Relaxed crystal structures

MgCd2As2 (P-3m1), relaxed in r2SCAN+rVV10:
{"group": "P-3m1", "cell": {"a": 4.28, "c": 6.928}, "sites": [["Mg", "1a", 0, 0, 0], ["Cd", "2d", "1/3", "2/3", 0.3715], ["As", "2d", "1/3", "2/3", 0.7854]]}

Tl2MgTe2 (P-3m1), relaxed in r2SCAN+rVV10:
{"group": "P-3m1", "cell": {"a": 4.322, "c": 9.841}, "sites": [["Mg", "1a", 0, 0, 0], ["Tl", "2d", "1/3", "2/3", 0.3665], ["Te", "2d", "1/3", "2/3", 0.8343]]}

MgCd2P2 (P-3m1), relaxed in r2SCAN+rVV10:
{"group": "P-3m1", "cell": {"a": 4.165, "c": 6.768}, "sites": [["Mg", "1a", 0, 0, 0], ["Cd", "2d", "1/3", "2/3", 0.3647], ["P", "2d", "1/3", "2/3", 0.7818]]}

Mg2SnSb2 (P-3m1), relaxed in r2SCAN+rVV10:
{"group": "P-3m1", "cell": {"a": 4.686, "c": 7.385}, "sites": [["Sn", "1a", 0, 0, 0], ["Mg", "2d", "1/3", "2/3", 0.366], ["Sb", "2d", "1/3", "2/3", 0.7601]]}

Mg2PbBi2 (P-3m1), relaxed in r2SCAN+rVV10:
{"group": "P-3m1", "cell": {"a": 4.805, "c": 7.683}, "sites": [["Pb", "1a", 0, 0, 0], ["Mg", "2d", "1/3", "2/3", 0.3696], ["Bi", "2d", "1/3", "2/3", 0.756]]}

Mg2PbAs2 (P-3m1), relaxed in r2SCAN+rVV10:
{"group": "P-3m1", "cell": {"a": 4.407, "c": 7.211}, "sites": [["Pb", "1a", 0, 0, 0], ["Mg", "2d", "1/3", "2/3", 0.3642], ["As", "2d", "1/3", "2/3", 0.7406]]}

Mg2SnAs2 (P-3m1), relaxed in r2SCAN+rVV10:
{"group": "P-3m1", "cell": {"a": 4.398, "c": 7.02}, "sites": [["Sn", "1a", 0, 0, 0], ["Mg", "2d", "1/3", "2/3", 0.3606], ["As", "2d", "1/3", "2/3", 0.7482]]}

Mg2PbAs2 (Pnma), relaxed in r2SCAN+rVV10:
{"group": "Pnma", "cell": {"a": 10.645, "b": 4.314, "c": 11.146}, "sites": [["Pb", "4c", 0.3079, 0.25, 0.3034], ["Mg", "4c", 0.0363, 0.25, 0.6009], ["Mg", "4c", 0.1008, 0.25, 0.0528], ["As", "4c", 0.4948, 0.25, 0.6651], ["As", "4c", 0.3395, 0.25, 0.0461]]}

Mg2PbAs2 (P63/mmc), relaxed in r2SCAN+rVV10:
{"group": "P6_3/mmc", "cell": {"a": 4.357, "c": 14.893}, "sites": [["Mg", "4f", "1/3", "2/3", 0.0652], ["Pb", "2b", 0, 0, 0.25], ["As", "4f", "1/3", "2/3", 0.6179]]}
